Relaxed point defects in Tl2ThTe3 (P21/m)

Each is one defect in a periodic cell, named by the atoms that it adds and removes. Nearby atoms may have rearranged, and its site needn't be the most stable one. Unless it was free, the lattice is the bulk crystal's, which may come from another functional.

Te in place of one Tl atom (Te25Th8Tl15, charge +3), relaxed in r2SCAN+rVV10:
48
Lattice="8.5312 -9.1176 -0.0532 -8.5312 -9.1176 0.0532 -7.9504 0 -11.4553" pbc="T T T"
Te -1.753 -7.985 -11.355
Te -10.387 -12.504 -11.333
Te -10.502 -7.977 -11.341
Te -10.405 -3.459 -11.345
Tl -7.207 -7.96 -9.705
Tl -7.295 -12.553 -9.589
Th -11.698 -10.297 -9.568
Th -11.692 -5.65 -9.562
Tl -7.272 -3.38 -9.635
Th -3.025 -10.252 -9.506
Th -3.023 -5.705 -9.506
Tl 1.005 -7.984 -9.348
Te -4.419 -12.559 -7.883
Te -4.408 -7.982 -7.861
Te -4.419 -3.402 -7.887
Te -0.489 -10.393 -7.836
Te -0.489 -5.582 -7.828
Te -4.277 -17.092 -7.661
Te -9.095 -10.152 -7.688
Te -9.102 -5.732 -7.651
Te -10.155 -7.944 -6.339
Tl -1.686 -7.979 -5.752
Tl -6.104 -10.318 -5.656
Tl 2.291 -10.319 -5.701
Tl -6.09 -5.691 -5.662
Tl -6.264 -14.789 -5.642
Tl -1.845 -12.424 -5.556
Tl -1.812 -3.482 -5.572
Te -7.561 -7.993 -3.778
Te -3.515 -14.835 -3.68
Te 1.066 -12.554 -3.667
Te 1.14 -8 -3.652
Te -3.498 -1.158 -3.653
Te -7.464 -12.56 -3.588
Te -3.554 -10.22 -3.532
Te -3.545 -5.747 -3.543
Tl -0.595 -14.834 -1.957
Th -4.894 -12.583 -1.989
Th 3.618 -12.524 -2.041
Th -5.043 -7.98 -1.991
Th 3.71 -7.997 -2.046
Tl -0.592 -1.152 -1.955
Tl -0.479 -10.238 -1.891
Tl -0.489 -5.767 -1.886
Te 2.327 -14.795 -0.102
Te -6.2 -10.288 -0.071
Te 2.475 -10.233 -0.129
Te 2.489 -5.734 -0.141

Te in place of one Tl atom (Te25Th8Tl15, charge +1), relaxed in r2SCAN+rVV10:
48
Lattice="8.5312 -9.1176 -0.0532 -8.5312 -9.1176 0.0532 -7.9504 0 -11.4553" pbc="T T T"
Te -10.378 -12.58 -11.402
Te -10.361 -7.975 -11.392
Te -1.874 -7.972 -11.432
Te -10.398 -3.377 -11.406
Tl -7.35 -12.54 -9.66
Th -3.174 -10.226 -9.653
Tl -7.371 -3.391 -9.666
Tl -7.477 -7.965 -9.555
Th -3.162 -5.703 -9.639
Th -11.526 -10.275 -9.515
Th -11.531 -5.664 -9.513
Te 0.951 -7.969 -8.321
Te -4.376 -12.5 -7.921
Te -12.794 -7.976 -7.861
Te -4.429 -7.97 -7.933
Te -4.387 -3.438 -7.928
Te -9.003 -10.329 -7.819
Te -0.599 -10.278 -7.84
Te -9.005 -5.605 -7.817
Te -0.586 -5.644 -7.835
Tl -6.187 -10.279 -5.754
Tl -6.193 -5.716 -5.753
Tl -6.141 -14.824 -5.679
Tl 2.382 -10.271 -5.73
Tl -10.172 -7.959 -5.749
Tl -1.779 -12.606 -5.618
Tl -1.869 -7.963 -5.616
Tl -1.768 -3.316 -5.607
Te 1.08 -12.566 -3.709
Te -7.412 -8 -3.656
Te 1.069 -7.983 -3.705
Te -3.491 -14.82 -3.618
Te -7.445 -12.537 -3.649
Te -3.519 -10.259 -3.624
Te -3.522 -5.716 -3.626
Te -3.502 -1.149 -3.624
Th 3.62 -12.567 -2.058
Th 3.636 -7.989 -2.081
Th -4.903 -12.52 -1.995
Tl -0.542 -10.283 -1.959
Th -4.904 -7.993 -1.961
Tl -0.464 -14.877 -1.896
Tl -0.541 -5.697 -1.945
Tl -0.459 -1.116 -1.883
Te 2.377 -10.257 -0.213
Te 2.391 -5.709 -0.205
Te 2.461 -14.836 -0.136
Te -6.065 -10.248 -0.076

Th in place of one Te atom (Te23Th9Tl16, charge +2, atomic moments summing to 0.9 μB), relaxed in r2SCAN+rVV10:
48
Lattice="8.5312 -9.1176 -0.0532 -8.5312 -9.1176 0.0532 -7.9504 0 -11.4553" pbc="T T T"
Te -1.756 -7.972 -11.358
Te -10.296 -12.533 -11.289
Te -10.279 -7.981 -11.347
Te -10.289 -3.423 -11.296
Tl -7.176 -17.082 -10.027
Tl -7.315 -12.351 -9.536
Th -3.024 -10.272 -9.538
Tl -7.439 -7.962 -9.518
Th -3.03 -5.674 -9.525
Tl -7.335 -3.597 -9.516
Th -11.409 -10.22 -9.389
Th -11.438 -5.722 -9.4
Te -0.409 -10.324 -7.872
Te -4.39 -7.985 -7.9
Te -0.404 -5.598 -7.874
Tl -4.586 -17.088 -7.785
Te -4.311 -12.514 -7.822
Te -4.299 -3.426 -7.815
Te -8.941 -10.188 -7.694
Te -8.987 -5.774 -7.678
Th 1.021 -7.959 -6.633
Tl -1.607 -12.605 -5.686
Tl 2.861 -10.581 -5.664
Tl -6.182 -10.209 -5.673
Tl -6.204 -5.781 -5.68
Tl -1.599 -3.318 -5.675
Tl -5.67 -14.499 -5.612
Tl -2.208 -7.954 -5.567
Te 1.228 -12.517 -3.66
Te -3.323 -14.772 -3.566
Te -7.299 -12.571 -3.6
Te -3.418 -10.25 -3.565
Te 1.176 -8.004 -3.585
Te -3.427 -5.712 -3.567
Te -3.312 -1.172 -3.56
Te -7.379 -7.996 -3.548
Th 3.759 -12.542 -1.982
Th 3.856 -7.983 -2.031
Tl -0.34 -14.818 -1.897
Th -4.772 -12.536 -1.917
Th -4.831 -7.987 -1.907
Tl -0.311 -1.176 -1.861
Tl -0.496 -10.341 -1.837
Tl -0.483 -5.647 -1.842
Te 2.554 -10.211 -0.159
Te 2.557 -5.746 -0.154
Te 2.575 -14.786 -0.071
Te -5.967 -10.281 0.006

Th in place of one Te atom (Te23Th9Tl16, charge +4), loosely relaxed in r2SCAN+rVV10:
48
Lattice="8.5312 -9.1176 -0.0532 -8.5312 -9.1176 0.0532 -7.9504 0 -11.4553" pbc="T T T"
Te -1.79 -7.977 -11.431
Te -10.383 -12.461 -11.31
Te -10.352 -3.475 -11.331
Te -10.453 -7.979 -11.244
Tl -6.928 -17.057 -10.057
Tl -7.351 -12.346 -9.595
Th -3.069 -10.243 -9.593
Tl -7.493 -7.973 -9.556
Th -3.063 -5.707 -9.598
Tl -7.348 -3.58 -9.58
Th -11.598 -10.301 -9.423
Th -11.56 -5.61 -9.439
Te -0.409 -5.621 -7.952
Te -4.397 -12.465 -7.86
Te -0.433 -10.317 -7.923
Te -4.411 -7.982 -7.936
Te -4.389 -3.503 -7.859
Te -9.104 -10.228 -7.752
Te -9.093 -5.725 -7.738
Th 1.133 -7.976 -6.885
Tl -1.704 -12.522 -5.709
Tl 2.739 -10.614 -5.663
Tl -6.214 -10.197 -5.74
Tl -2.13 -7.951 -5.656
Tl -6.209 -5.79 -5.74
Tl -1.694 -3.431 -5.723
Tl -5.93 -14.449 -5.488
Tl -10.16 -7.983 -5.526
Te 1.207 -12.506 -3.766
Te 1.173 -8.009 -3.798
Te -3.419 -14.777 -3.611
Te -7.4 -12.55 -3.643
Te -3.502 -10.225 -3.616
Te -7.458 -7.987 -3.568
Te -3.496 -5.751 -3.608
Te -3.401 -1.191 -3.603
Th 3.709 -12.556 -2.033
Th -4.84 -12.529 -1.981
Th 3.761 -7.992 -2.041
Tl -0.392 -14.782 -1.859
Tl -0.537 -10.29 -1.914
Th -4.892 -7.993 -1.938
Tl -0.544 -5.737 -1.901
Tl -0.465 -1.148 -1.853
Te 2.489 -10.226 -0.202
Te 2.482 -5.739 -0.203
Te 2.493 -14.757 -0.115
Te -6.058 -10.317 -0.061

Th in place of one Te atom (Te23Th9Tl16, charge +6), loosely relaxed in r2SCAN+rVV10:
48
Lattice="8.5312 -9.1176 -0.0532 -8.5312 -9.1176 0.0532 -7.9504 0 -11.4553" pbc="T T T"
Te -10.291 -12.635 -11.388
Te -1.732 -7.971 -11.41
Te -10.296 -3.31 -11.394
Te -10.419 -7.971 -11.267
Tl -7.4 -17.069 -9.999
Tl -7.278 -12.386 -9.636
Th -11.399 -10.456 -9.585
Tl -7.462 -7.969 -9.574
Th -11.41 -5.475 -9.599
Tl -7.285 -3.561 -9.604
Th -3.108 -10.226 -9.539
Th -3.093 -5.713 -9.528
Te -4.379 -12.54 -7.889
Te -0.46 -10.362 -7.906
Te -4.451 -7.976 -7.855
Te -0.43 -5.581 -7.915
Te -4.356 -3.404 -7.873
Te -9.02 -10.258 -7.797
Te -9.055 -5.707 -7.785
Th 0.756 -7.982 -6.594
Tl -6.195 -10.266 -5.777
Tl -6.217 -5.719 -5.782
Tl -1.722 -12.581 -5.715
Tl -1.702 -3.365 -5.711
Tl 2.702 -10.508 -5.562
Tl -10.076 -7.987 -5.589
Tl -5.907 -14.542 -5.484
Tl -2.331 -7.985 -5.52
Te 1.191 -12.45 -3.787
Te -7.37 -12.599 -3.684
Te -7.391 -7.991 -3.658
Te -3.425 -14.794 -3.62
Te -3.481 -10.257 -3.625
Te 1.091 -7.987 -3.59
Te -3.48 -5.728 -3.62
Te -3.391 -1.177 -3.594
Th 3.688 -12.538 -2.053
Tl -0.372 -14.791 -2.02
Th -4.85 -12.545 -1.982
Th -4.87 -7.996 -1.953
Th 3.785 -7.988 -2.02
Tl -0.367 -1.146 -1.952
Tl -0.558 -10.33 -1.853
Tl -0.56 -5.653 -1.839
Te 2.505 -10.219 -0.187
Te 2.512 -5.748 -0.178
Te 2.495 -14.804 -0.102
Te -6.021 -10.283 -0.028

Th in place of one Te atom (Te23Th9Tl16, charge -2), loosely relaxed in r2SCAN+rVV10:
48
Lattice="8.5312 -9.1176 -0.0532 -8.5312 -9.1176 0.0532 -7.9504 0 -11.4553" pbc="T T T"
Te -2.006 -7.977 -11.358
Te -10.458 -12.697 -11.34
Te -5.459 -5.722 -11.261
Th -11.169 -5.773 -9.759
Tl -7.42 -8.106 -9.564
Tl -7.481 -3.45 -9.604
Tl -7.437 -12.718 -9.503
Th -11.671 -10.382 -9.52
Th -3.169 -10.307 -9.518
Tl -7.555 -17.037 -9.432
Th -2.942 -5.771 -9.341
Te -4.31 -12.792 -8.027
Te -12.806 -7.906 -7.989
Te -9.094 -10.398 -7.855
Te -0.562 -10.315 -7.877
Te -4.484 -3.477 -7.866
Te -4.503 -8.015 -7.806
Te -8.903 -5.766 -7.712
Te -0.536 -5.82 -7.269
Tl 2.309 -9.991 -5.867
Tl -1.792 -12.637 -5.756
Tl -6.201 -10.345 -5.777
Tl -10.243 -8.047 -5.744
Tl -6.109 -5.579 -5.669
Tl -2.014 -3.204 -5.68
Tl -1.915 -8.483 -5.609
Tl -5.542 -15.326 -5.532
Th 0.283 -6.31 -3.889
Te -7.351 -7.93 -3.721
Te -7.682 -12.388 -3.628
Te 1.052 -12.31 -3.641
Te -3.677 -10.572 -3.596
Te 4.863 -10.081 -3.641
Te -3.238 -5.766 -3.469
Te -3.197 -14.972 -3.43
Tl 0.368 -9.261 -3.186
Th 3.678 -12.473 -2.051
Th -5.079 -12.895 -2.017
Th -4.828 -8.147 -2.039
Th 3.29 -7.833 -2.044
Tl -0.65 -0.904 -1.936
Tl -0.35 -14.753 -1.816
Tl -0.674 -5.962 -0.763
Te 2.675 -14.881 -0.222
Te -6.154 -10.362 -0.165
Te 2.337 -10.36 -0.111
Te -2.429 -8.443 -0.041
Te -2.392 -3.138 -0.034

Th in place of one Te atom (Te23Th9Tl16, charge -4, atomic moments summing to 1 μB), relaxed in r2SCAN+rVV10:
48
Lattice="8.5312 -9.1176 -0.0532 -8.5312 -9.1176 0.0532 -7.9504 0 -11.4553" pbc="T T T"
Te -5.443 -5.624 -11.453
Te -10.24 -12.422 -11.266
Te -13.854 -10.267 -11.26
Te -10.009 -7.993 -11.344
Te -10.278 -3.498 -11.324
Tl 0.262 -9.628 -9.982
Th -11.664 -5.846 -9.58
Th -5.856 -16.773 -9.514
Th -2.864 -10.292 -9.49
Th -2.867 -5.634 -9.536
Tl -7.35 -12.271 -9.43
Th -11.369 -10.07 -9.283
Tl -7.336 -7.946 -9.324
Tl -7.551 -3.631 -9.023
Te -8.581 -15.124 -8.194
Te -4.372 -12.507 -7.924
Te -4.214 -7.922 -7.9
Te -4.142 -3.437 -7.765
Te -9.183 -5.886 -7.611
Te -8.899 -10.194 -7.466
Te -0.742 -10.367 -7.198
Tl -12.377 -7.953 -7.075
Tl -5.967 -14.832 -5.874
Tl 2.645 -10.21 -5.941
Tl -1.328 -3.681 -5.874
Tl -1.677 -7.722 -5.67
Tl -1.918 -12.824 -5.629
Tl -5.99 -10.18 -5.567
Tl -6.074 -5.762 -5.575
Te 1.262 -12.481 -3.765
Te 1.129 -7.96 -3.727
Te -3.646 -14.733 -3.454
Te -7.312 -12.395 -3.5
Te -7.261 -7.948 -3.465
Te -3.431 -1.057 -3.542
Te -3.424 -10.111 -3.406
Te -3.451 -5.686 -3.443
Tl -0.46 -14.726 -2.084
Th 3.74 -12.511 -1.957
Tl -0.408 -10.287 -1.953
Th 3.599 -7.969 -1.982
Tl -0.392 -5.649 -1.89
Tl -0.466 -1.036 -1.905
Th -4.799 -12.369 -1.78
Th -4.828 -7.845 -1.523
Te 2.224 -14.467 -0.144
Te 6.058 -7.827 -0.075
Te 2.541 -10.195 -0.027

Th in place of one Te atom (Te23Th9Tl16, charge +3, atomic moments summing to 0.4 μB), loosely relaxed in r2SCAN+rVV10:
48
Lattice="8.5312 -9.1176 -0.0532 -8.5312 -9.1176 0.0532 -7.9504 0 -11.4553" pbc="T T T"
Te -10.244 -7.995 -11.359
Te -1.717 -7.982 -11.357
Te -10.277 -12.569 -11.313
Te -10.247 -3.375 -11.309
Tl -7.351 -17.099 -10.002
Tl -7.302 -12.297 -9.522
Th -3.022 -10.265 -9.521
Tl -7.424 -7.976 -9.492
Th -3.026 -5.683 -9.522
Tl -7.289 -3.619 -9.507
Th -11.365 -10.268 -9.449
Th -11.337 -5.682 -9.449
Tl -4.681 -17.058 -7.967
Te -0.403 -10.355 -7.865
Te -4.373 -7.981 -7.896
Te -0.388 -5.57 -7.892
Te -4.287 -12.533 -7.843
Te -4.278 -3.427 -7.835
Te -8.982 -10.164 -7.658
Te -8.965 -5.779 -7.65
Th 0.935 -7.962 -6.585
Tl -1.633 -12.629 -5.658
Tl -6.181 -10.205 -5.688
Tl -6.165 -5.782 -5.7
Tl -1.627 -3.315 -5.661
Tl -5.714 -14.457 -5.627
Tl 2.846 -10.579 -5.621
Tl -2.256 -7.961 -5.506
Te 1.269 -12.509 -3.697
Te -3.35 -14.789 -3.568
Te -7.306 -12.575 -3.624
Te -3.432 -10.26 -3.559
Te -7.362 -7.984 -3.572
Te 1.195 -8.004 -3.533
Te -3.416 -5.71 -3.541
Te -3.314 -1.172 -3.543
Th 3.76 -12.541 -1.964
Th 3.883 -7.987 -1.996
Tl -0.316 -14.814 -1.935
Th -4.793 -12.549 -1.919
Th -4.839 -7.986 -1.891
Tl -0.305 -1.167 -1.93
Tl -0.501 -10.363 -1.841
Tl -0.483 -5.634 -1.831
Te 2.562 -10.205 -0.144
Te 2.563 -5.761 -0.141
Te 2.579 -14.791 -0.018
Te -5.996 -10.273 0.025

Th in place of one Te atom (Te23Th9Tl16, charge +1, atomic moments summing to 0.4 μB), loosely relaxed in r2SCAN+rVV10:
48
Lattice="8.5312 -9.1176 -0.0532 -8.5312 -9.1176 0.0532 -7.9504 0 -11.4553" pbc="T T T"
Te -1.769 -7.962 -11.35
Te -10.318 -12.513 -11.261
Te -10.287 -7.996 -11.328
Te -10.302 -3.408 -11.286
Tl -7.11 -17.211 -10.032
Th -3.023 -10.25 -9.552
Tl -7.331 -12.351 -9.52
Tl -7.45 -7.974 -9.497
Th -3.051 -5.69 -9.549
Tl -7.347 -3.559 -9.519
Th -11.454 -5.737 -9.381
Th -11.471 -10.196 -9.348
Te -4.4 -7.98 -7.89
Te -0.438 -5.603 -7.901
Tl -4.577 -17.032 -7.802
Te -4.287 -12.479 -7.837
Te -0.446 -10.317 -7.847
Te -4.296 -3.47 -7.815
Te -8.964 -10.197 -7.681
Te -8.955 -5.741 -7.699
Th 1.089 -7.947 -6.669
Tl 2.908 -10.583 -5.772
Tl -5.603 -14.478 -5.743
Tl -1.605 -12.617 -5.667
Tl -6.192 -10.242 -5.659
Tl -6.196 -5.763 -5.67
Tl -1.594 -3.33 -5.658
Tl -2.173 -7.938 -5.595
Te -3.331 -14.778 -3.557
Te -7.329 -12.556 -3.555
Te 1.211 -12.521 -3.64
Te -3.42 -10.252 -3.57
Te -7.363 -7.993 -3.561
Te 1.2 -8.023 -3.577
Te -3.424 -5.71 -3.56
Te -3.322 -1.166 -3.545
Th 3.741 -12.539 -1.976
Th 3.866 -7.979 -2.011
Tl -0.333 -14.842 -1.866
Th -4.778 -12.55 -1.92
Th -4.825 -7.985 -1.901
Tl -0.5 -10.346 -1.838
Tl -0.474 -5.654 -1.846
Tl -0.309 -1.143 -1.827
Te 2.534 -10.204 -0.156
Te 2.524 -5.747 -0.154
Te 2.579 -14.787 -0.067
Te -5.963 -10.302 -0.019

Th in place of one Te atom (Te23Th9Tl16, charge +5, atomic moments summing to 0.3 μB), loosely relaxed in r2SCAN+rVV10:
48
Lattice="8.5312 -9.1176 -0.0532 -8.5312 -9.1176 0.0532 -7.9504 0 -11.4553" pbc="T T T"
Te -1.757 -7.978 -11.435
Te -10.325 -3.413 -11.357
Te -10.34 -12.525 -11.343
Te -10.446 -7.978 -11.236
Tl -7.177 -17.066 -10.062
Tl -7.318 -12.351 -9.61
Th -3.078 -10.229 -9.573
Tl -7.479 -7.968 -9.562
Th -3.065 -5.717 -9.572
Tl -7.323 -3.579 -9.585
Th -11.513 -10.382 -9.486
Th -11.499 -5.542 -9.507
Te -4.391 -12.485 -7.872
Te -0.442 -10.332 -7.912
Te -4.421 -7.977 -7.908
Te -0.409 -5.604 -7.939
Te -4.377 -3.475 -7.865
Te -9.07 -10.237 -7.768
Te -9.085 -5.717 -7.752
Th 1.003 -7.976 -6.776
Tl -6.208 -10.216 -5.751
Tl -6.215 -5.775 -5.751
Tl -1.715 -12.541 -5.709
Tl -1.698 -3.406 -5.717
Tl 2.714 -10.59 -5.612
Tl -2.203 -7.957 -5.602
Tl -5.899 -14.476 -5.498
Tl -10.118 -7.986 -5.546
Te 1.192 -12.488 -3.768
Te -7.384 -12.575 -3.668
Te 1.141 -8.001 -3.722
Te -3.416 -14.782 -3.614
Te -3.494 -10.236 -3.619
Te -7.437 -7.989 -3.585
Te -3.489 -5.739 -3.608
Te -3.397 -1.188 -3.598
Th -4.848 -12.537 -1.985
Th 3.694 -12.549 -2.042
Th 3.77 -7.987 -2.035
Tl -0.402 -14.767 -1.938
Tl -0.547 -10.295 -1.887
Th -4.878 -7.992 -1.941
Tl -0.545 -5.709 -1.875
Tl -0.428 -1.168 -1.905
Te 2.499 -10.222 -0.195
Te 2.502 -5.741 -0.189
Te 2.484 -14.777 -0.105
Te -6.048 -10.304 -0.041

Th in place of one Te atom (Te23Th9Tl16, charge -1, atomic moments summing to 0.5 μB), loosely relaxed in r2SCAN+rVV10:
48
Lattice="8.5312 -9.1176 -0.0532 -8.5312 -9.1176 0.0532 -7.9504 0 -11.4553" pbc="T T T"
Te -5.479 -5.726 -11.442
Te -10.338 -12.65 -11.277
Te -10.464 -8.121 -11.309
Te -1.849 -8.049 -11.344
Te -10.405 -3.466 -11.327
Tl -7.339 -12.597 -9.56
Tl -7.412 -8.046 -9.625
Tl -7.455 -3.54 -9.585
Tl -7.403 -17.225 -9.478
Th -3.13 -10.301 -9.498
Th -3.085 -5.813 -9.487
Th -11.562 -5.744 -9.456
Th -11.599 -10.368 -9.439
Te -0.506 -10.408 -7.858
Te -4.477 -3.496 -7.852
Te -4.423 -12.64 -7.831
Te -9 -10.295 -7.836
Te -12.921 -8.047 -7.798
Te -4.508 -8.043 -7.836
Te -9.015 -5.78 -7.79
Te -0.499 -5.77 -7.756
Tl -2.03 -2.992 -5.844
Tl -1.704 -12.667 -5.687
Tl -6.176 -10.334 -5.697
Tl -1.732 -8.633 -5.655
Tl -10.242 -8.032 -5.692
Tl -6.219 -5.751 -5.671
Tl 2.312 -10.197 -5.561
Tl -5.844 -15.181 -5.454
Th -0.566 -5.779 -4.639
Te 1.11 -12.578 -3.65
Te -7.459 -8.073 -3.585
Te -3.487 -1.159 -3.553
Te -3.376 -14.96 -3.533
Te -7.44 -12.519 -3.485
Te -3.58 -10.39 -3.536
Tl 0.907 -8.22 -3.53
Te -3.518 -5.814 -3.5
Th 3.596 -12.495 -1.952
Tl -0.42 -14.828 -1.884
Th -4.789 -12.728 -1.884
Th -4.939 -8.135 -1.892
Th 3.57 -8.045 -1.927
Tl -0.599 -1.141 -1.795
Tl -0.314 -6.243 -1.343
Te 2.464 -14.894 -0.111
Te -6.088 -10.407 -0.045
Te 2.371 -10.348 -0.043

Th in place of one Te atom (Te23Th9Tl16, charge -3, atomic moments summing to 0.5 μB), relaxed in r2SCAN+rVV10:
48
Lattice="8.5312 -9.1176 -0.0532 -8.5312 -9.1176 0.0532 -7.9504 0 -11.4553" pbc="T T T"
Te -5.392 -10.222 -11.468
Te -9.919 -8.104 -11.372
Te -5.465 -5.631 -11.439
Te -10.243 -12.468 -11.34
Te -10.157 -3.428 -11.332
Te -13.9 -10.167 -11.201
Th -11.7 -5.833 -9.863
Tl 0.28 -9.375 -9.742
Tl -7.368 -12.269 -9.463
Th -2.82 -10.298 -9.479
Th -2.87 -5.656 -9.548
Th -5.731 -16.644 -9.373
Th -11.254 -10.154 -9.385
Tl -7.344 -7.911 -9.272
Tl -7.676 -3.714 -8.894
Te -8.581 -15.12 -8.15
Te -4.384 -12.561 -8.014
Te -4.18 -7.938 -7.905
Te -4.112 -3.412 -7.819
Te -9.443 -6.074 -7.536
Te -8.945 -10.167 -7.446
Te -0.756 -10.483 -7.126
Tl -12.135 -7.758 -7.066
Tl 2.684 -10.143 -5.875
Tl -1.398 -3.673 -5.856
Tl -6.026 -14.746 -5.73
Tl -1.692 -7.784 -5.654
Tl -2.06 -12.867 -5.63
Tl -5.968 -10.178 -5.58
Tl -6.039 -5.799 -5.592
Te 1.383 -12.458 -3.858
Te 1.128 -7.963 -3.743
Te -7.33 -12.401 -3.533
Te -7.194 -7.952 -3.475
Te -3.42 -5.65 -3.512
Te -3.453 -1.106 -3.508
Te -3.727 -14.724 -3.426
Te -3.436 -10.151 -3.396
Tl -0.489 -14.719 -2.297
Tl -0.389 -10.35 -2.02
Th 3.58 -7.993 -1.961
Th 3.749 -12.576 -1.893
Tl -0.399 -5.662 -1.894
Tl -0.455 -0.987 -1.897
Th -4.861 -12.36 -1.756
Th -4.723 -7.773 -1.516
Te 2.038 -14.547 -0.201
Te 6.074 -7.801 -0.114

Th in place of one Te atom (Te23Th9Tl16, charge -5, atomic moments summing to 0.5 μB), relaxed in r2SCAN+rVV10:
48
Lattice="8.5312 -9.1176 -0.0532 -8.5312 -9.1176 0.0532 -7.9504 0 -11.4553" pbc="T T T"
Te -5.468 -5.633 -11.458
Te -10.253 -12.425 -11.267
Te -13.859 -10.227 -11.268
Te -9.957 -8.057 -11.324
Te -10.234 -3.461 -11.34
Tl 0.239 -9.629 -9.964
Th -11.669 -5.861 -9.691
Th -5.908 -16.755 -9.479
Th -2.884 -10.304 -9.489
Th -2.889 -5.62 -9.537
Tl -7.351 -12.294 -9.398
Th -11.385 -10.054 -9.272
Tl -7.345 -7.967 -9.309
Tl -7.49 -3.594 -9.026
Te -0.117 -5.976 -8.178
Te -4.335 -12.542 -7.913
Te -4.221 -7.917 -7.9
Te -4.169 -3.429 -7.766
Te -9.156 -5.833 -7.676
Te -8.872 -10.223 -7.477
Te -0.756 -10.366 -7.19
Tl -12.322 -7.952 -7.123
Tl 2.664 -10.17 -6.014
Tl -5.93 -14.86 -5.909
Tl -1.412 -3.615 -5.823
Tl -1.711 -7.735 -5.667
Tl -1.864 -12.83 -5.599
Tl -6 -10.184 -5.571
Tl -6.123 -5.767 -5.607
Te 1.286 -12.494 -3.753
Te 1.129 -7.972 -3.728
Te -3.664 -14.727 -3.455
Te -7.317 -12.41 -3.506
Te -3.446 -5.68 -3.498
Te -3.439 -1.083 -3.529
Te -3.423 -10.126 -3.397
Te -7.207 -7.937 -3.434
Tl -0.457 -14.727 -2.09
Tl -0.405 -10.313 -1.96
Th 3.601 -7.981 -1.977
Th 3.755 -12.565 -1.915
Tl -0.409 -5.661 -1.902
Tl -0.447 -1.016 -1.924
Th -4.816 -12.36 -1.769
Th -4.743 -7.779 -1.463
Te 2.156 -14.489 -0.125
Te 6.05 -7.815 -0.058
Te 2.541 -10.213 -0.026

Th in place of one Tl atom (Te24Th9Tl15, charge +3), loosely relaxed in r2SCAN+rVV10:
48
Lattice="8.5312 -9.1176 -0.0532 -8.5312 -9.1176 0.0532 -7.9504 0 -11.4553" pbc="T T T"
Te -1.815 -7.974 -11.427
Te -10.382 -12.477 -11.324
Te -10.504 -7.985 -11.345
Te -10.366 -3.474 -11.336
Tl -7.482 -17.092 -9.56
Tl -7.382 -12.492 -9.533
Th -11.639 -10.279 -9.468
Th -3.012 -10.253 -9.529
Tl -7.428 -7.971 -9.543
Th -11.63 -5.671 -9.465
Th -3.027 -5.693 -9.531
Tl -7.398 -3.464 -9.515
Te -4.394 -12.523 -7.871
Te -0.46 -10.278 -7.88
Te -4.423 -7.976 -7.923
Te -0.469 -5.669 -7.896
Te -4.398 -3.433 -7.869
Te -4.326 -17.096 -7.712
Te -9.178 -10.12 -7.547
Te -9.184 -5.821 -7.531
Tl -6.271 -14.816 -5.772
Tl -6.155 -10.334 -5.765
Tl 2.292 -10.277 -5.824
Tl -1.727 -7.964 -5.774
Tl -6.136 -5.666 -5.769
Tl -1.757 -12.362 -5.686
Tl -1.739 -3.574 -5.698
Th -10.354 -7.975 -5.603
Te -3.408 -14.932 -3.763
Te -7.713 -7.982 -3.786
Te 1.156 -12.544 -3.68
Te 1.144 -7.992 -3.702
Te -3.374 -1.049 -3.747
Te -7.393 -12.56 -3.605
Te -3.578 -10.183 -3.558
Te -3.568 -5.792 -3.563
Th -4.851 -12.552 -1.994
Th 3.685 -12.555 -2.046
Th 3.64 -7.995 -2.011
Tl -0.535 -14.709 -1.855
Tl -0.471 -10.234 -1.928
Th -5.018 -7.988 -1.941
Tl -0.484 -5.766 -1.922
Tl -0.521 -1.248 -1.854
Te 2.492 -10.274 -0.178
Te 2.491 -5.706 -0.18
Te 2.428 -14.759 -0.122
Te -6.127 -10.327 -0.077

Tl in place of one Te atom (Te23Th8Tl17, charge +1, atomic moments summing to 0.9 μB), relaxed in r2SCAN+rVV10:
48
Lattice="8.5312 -9.1176 -0.0532 -8.5312 -9.1176 0.0532 -7.9504 0 -11.4553" pbc="T T T"
Te -1.77 -7.987 -11.356
Te -10.403 -12.56 -11.346
Te -10.434 -7.962 -11.324
Te -10.421 -3.407 -11.346
Tl -7.458 -12.505 -9.583
Tl -7.458 -3.417 -9.59
Tl -7.401 -17.08 -9.543
Th -11.583 -10.263 -9.46
Th -3.067 -10.255 -9.477
Tl -7.454 -7.947 -9.538
Th -11.603 -5.67 -9.457
Th -3.038 -5.718 -9.464
Te -4.493 -12.546 -7.851
Te -4.436 -3.423 -7.894
Te -9.049 -10.247 -7.797
Te -0.512 -10.247 -7.847
Te -12.939 -7.975 -7.844
Te -4.431 -7.979 -7.818
Te -9.063 -5.663 -7.798
Te -0.482 -5.682 -7.83
Tl 2.477 -10.298 -5.946
Tl -6.117 -14.887 -5.825
Tl -1.768 -12.501 -5.752
Tl -1.764 -7.973 -5.765
Tl -6.268 -10.314 -5.68
Tl -10.271 -7.957 -5.716
Tl -6.263 -5.637 -5.667
Tl -1.761 -3.409 -5.747
Tl 0.974 -8.326 -3.753
Te 1.046 -12.286 -3.667
Te -3.529 -14.82 -3.601
Te -7.457 -12.731 -3.64
Te -3.56 -10.274 -3.58
Te -7.47 -7.979 -3.622
Te -3.551 -5.682 -3.568
Te -3.496 -1.146 -3.591
Tl -0.481 -14.75 -1.968
Th 3.605 -12.503 -2.013
Th -4.934 -7.974 -1.959
Th -4.93 -12.571 -1.949
Th 3.813 -7.987 -1.928
Tl -0.474 -1.232 -1.945
Tl -0.565 -5.843 -1.842
Tl -0.774 -10.272 -1.738
Te 2.42 -14.792 -0.134
Te -6.092 -10.269 -0.074
Te 2.439 -10.211 -0.124
Te 2.478 -5.744 -0.108
